Relaxed surfaces of Nb3C2Al2 (I4/mmm)

Miller indices refer to the conventional cell with roughly a = 3.1 Å, c = 18.8 Å. A slab's termination, or an adsorbate's site, needn't be the most stable one. Unless it was free, the lattice is the bulk crystal's, which may come from another functional.

A (001) slab (4 Al, 4 C and 6 Nb atoms), relaxed in r2SCAN with the first 7 atoms held:
14
Lattice="3.1368 0 0 0 3.1368 0 0 0 32.346" pbc="T T F"
C 0 0 12.883
Nb 1.568 1.568 12.995
Nb 0 0 15.054
C 1.568 1.568 15.166
Al 1.568 1.568 17.18
Nb 0 0 18.919
Al 1.568 1.568 20.659
Al 0 0 7.492
Nb 1.568 1.568 9.162
Al 0 0 10.859
Nb 0 0 22.719
C 1.568 1.568 22.692
Nb 1.568 1.568 24.789
C 0 0 24.92

A (114) slab (12 Al, 12 C and 18 Nb atoms), relaxed in r2SCAN:
42
Lattice="4.4361 0 0 2.218 10.7479 0 0 0 27.4861" pbc="T T F"
Al 4.436 10.46 7.647
C 2.218 1.655 8.129
Nb 4.436 1.666 8.4
C 4.436 3.654 9.036
Nb 4.436 8.034 9.004
Nb 2.218 3.52 9.187
Al 2.218 9.604 9.194
Al 4.436 5.426 9.963
C 4.436 0.683 10.241
Nb 2.218 0.723 10.33
Nb 2.218 7.169 10.6
C 2.218 2.778 11.134
Nb 4.436 2.679 11.17
Al 4.436 8.612 11.57
Al 2.218 4.651 11.935
C 4.436 10.496 12.312
Nb 2.218 10.622 12.272
Nb 4.436 6.112 12.824
Nb 2.218 1.758 13.107
C 4.436 1.829 13.22
Al 2.218 7.782 13.346
Al 4.436 3.644 14.14
C 2.218 9.597 14.266
Nb 4.436 9.667 14.379
Nb 2.218 5.313 14.662
Nb 4.436 0.804 15.214
C 2.218 0.93 15.174
Al 4.436 6.774 15.551
Al 2.218 2.813 15.916
Nb 2.218 8.747 16.316
C 4.436 8.647 16.353
Nb 4.436 4.256 16.886
C 2.218 10.743 17.245
Nb 4.436 10.702 17.156
Al 2.218 5.999 17.523
Al 4.436 1.822 18.292
Nb 4.436 7.905 18.299
C 2.218 7.772 18.45
Nb 2.218 3.391 18.482
Nb 2.218 9.76 19.086
C 4.436 9.77 19.358
Al 2.218 0.966 19.839
